Relaxed point defects in Cu3Pa7O19 (P63/m)

Each is one defect in a periodic cell, named by the atoms that it adds and removes. Nearby atoms may have rearranged, and its site needn't be the most stable one. Unless it was free, the lattice is the bulk crystal's, which may come from another functional.

One O vacancy (Cu18O113Pa42), relaxed in r2SCAN:
173
Lattice="-10.3153 -5.9555 0 10.3153 -5.9555 0 0 0 21.4038" pbc="T T T"
Cu -1.493 -8.809 0.046
Cu -6.839 -5.965 0.027
Pa 3.364 -5.912 0.029
Cu -1.679 -2.937 0.013
Cu 4.883 -8.959 0.051
Pa -3.375 -5.95 0.121
Cu 1.683 -8.689 0.296
Cu 0.321 -6.766 0.449
O -4.325 -7.771 1.039
O 5.411 -5.865 0.999
O -4.583 -4.267 1.044
O 2.331 -4.233 1.037
O -0.836 -1.666 1.01
O -0.97 -10.253 1.059
O -1.342 -5.961 1.062
O -8.357 -5.875 1.051
O 3.333 -6.106 2.493
O -3.448 -5.968 2.683
O 3.381 -9.949 2.938
O -0.015 -3.998 2.949
O 6.854 -4.016 2.927
O -0.003 -0.025 3.074
Pa -4.442 -8.001 3.226
O 7.724 -6.448 3.246
Pa -1.233 -5.852 3.24
Pa 5.611 -5.859 3.19
Pa 2.179 -4.164 3.231
Pa -4.701 -4.115 3.233
Pa -1.029 -2.009 3.222
Pa -1.26 -10.083 3.265
O -1.869 -7.967 3.347
Pa 2.359 -8.005 3.27
O 5.033 -7.96 3.311
O -5.968 -6.423 3.303
Pa -8.095 -5.886 3.268
O 4.32 -3.69 3.29
O -2.572 -3.563 3.275
O 1.701 -2.038 3.289
O 0.836 -9.478 3.409
O 0.915 -6.401 3.435
O -1.398 -10.237 5.345
O -4.279 -7.965 5.302
O 2.661 -7.952 5.329
O -1.366 -5.668 5.318
O 5.526 -5.7 5.283
O -4.767 -4.292 5.315
O 2.126 -4.291 5.322
O -0.84 -2.028 5.319
O -8.15 -5.684 5.354
Pa -1.236 -10.062 7.437
O 0.876 -9.466 7.394
O -1.772 -7.957 7.414
Pa 2.429 -7.952 7.431
O 5.113 -7.96 7.397
Pa -4.448 -7.949 7.425
O -6.012 -6.429 7.434
O 0.857 -6.431 7.398
O 7.733 -6.422 7.395
Pa -8.104 -5.836 7.448
Pa -1.232 -5.836 7.423
Pa 5.644 -5.839 7.396
Pa -4.666 -4.107 7.424
Pa 2.208 -4.106 7.423
O -2.567 -3.509 7.419
O 4.314 -3.508 7.396
Pa -1.009 -1.993 7.42
O 1.669 -2.004 7.414
O -3.449 -5.964 7.502
O 3.428 -5.966 7.53
O -0.011 -0.006 7.537
O -6.883 -3.977 7.716
O -0.011 -3.982 7.687
O 6.859 -3.979 7.701
O -4.281 -7.615 9.647
O -1.577 -5.858 9.647
O 5.301 -5.875 9.628
O -4.453 -4.39 9.646
O 2.414 -4.394 9.643
O -0.868 -1.665 9.647
O -1.026 -10.332 9.656
O 2.576 -7.628 9.652
O -8.45 -5.858 9.667
Cu -1.687 -8.986 10.697
Cu -5.106 -8.872 10.677
Cu 1.746 -8.87 10.698
Cu 6.796 -5.958 10.673
Cu -6.95 -5.94 10.705
Cu -0.077 -5.949 10.687
Cu 1.737 -3.052 10.677
Cu -5.12 -3.044 10.685
Cu -1.691 -2.914 10.694
Pa 3.439 -5.962 10.841
Pa 10.303 -5.952 10.854
Pa -3.438 -5.949 10.863
O 0.941 -10.083 11.787
O -2.333 -7.681 11.787
O 4.541 -7.696 11.771
O -5.49 -6.029 11.787
O 1.381 -6.04 11.773
O 8.247 -6.033 11.77
O -2.488 -4.129 11.79
O 4.399 -4.135 11.755
O 1.091 -1.742 11.759
O 3.443 -5.951 13.406
O -3.438 -5.949 13.437
O -0.003 -0.002 13.4
O -6.875 -7.93 13.706
O 0.002 -7.937 13.734
O 6.88 -7.935 13.726
Pa 0.999 -9.911 13.993
Pa -2.207 -7.814 13.988
Pa 4.669 -7.817 13.976
Pa -5.667 -6.079 13.993
Pa 1.211 -6.082 13.977
Pa 8.085 -6.081 13.973
Pa -2.437 -3.953 14
Pa 4.442 -3.949 13.956
Pa 1.23 -1.863 13.955
O -1.633 -9.937 14.067
O -4.326 -8.355 14.061
O 2.552 -8.356 14.071
O -7.787 -5.514 14.058
O -0.91 -5.513 14.067
O 5.971 -5.514 14.054
O -5.075 -3.976 14.071
O 1.807 -3.974 14.051
O -0.885 -2.406 14.056
O 4.228 -3.986 16.035
O 1.282 -1.596 16.036
O 0.789 -9.976 16.077
O -2.14 -7.581 16.066
O 4.76 -7.595 16.057
O -5.496 -6.228 16.078
O 1.359 -6.22 16.054
O 8.271 -6.233 16.06
O -2.647 -3.969 16.091
O -1.632 -9.89 18.088
O -4.297 -8.37 18.128
O 2.574 -8.366 18.051
O -7.753 -5.495 18.092
O 6.011 -5.475 18.079
O -0.866 -5.44 18.109
O -5.104 -3.931 18.134
O 1.778 -3.92 18.081
Pa 4.458 -3.94 18.133
O -0.89 -2.349 18.096
Pa 1.252 -1.804 18.127
Pa 1.031 -9.873 18.186
Pa -2.194 -7.783 18.172
Pa 4.663 -7.788 18.158
Pa -5.634 -6.057 18.184
Pa 8.111 -6.054 18.154
Pa 1.225 -6.028 18.165
Pa -2.419 -3.922 18.194
O -6.85 -7.913 18.384
O 0.023 -7.893 18.426
O 3.453 -5.924 18.404
O 6.876 -7.906 18.479
O -3.412 -5.917 18.454
O 0.027 -11.846 18.661
O 8.351 -5.972 20.335
O 4.29 -4.214 20.334
O 1.146 -1.604 20.3
O 1.043 -10.046 20.397
O -2.315 -7.559 20.382
O 4.291 -7.62 20.389
O -5.336 -6.055 20.391
O 1.491 -6.007 20.364
O -2.513 -4.214 20.425
Pa 0.06 -11.835 21.289
Cu 6.884 -5.907 21.375
Cu 5.136 -2.995 21.374
Cu 1.76 -2.898 21.386
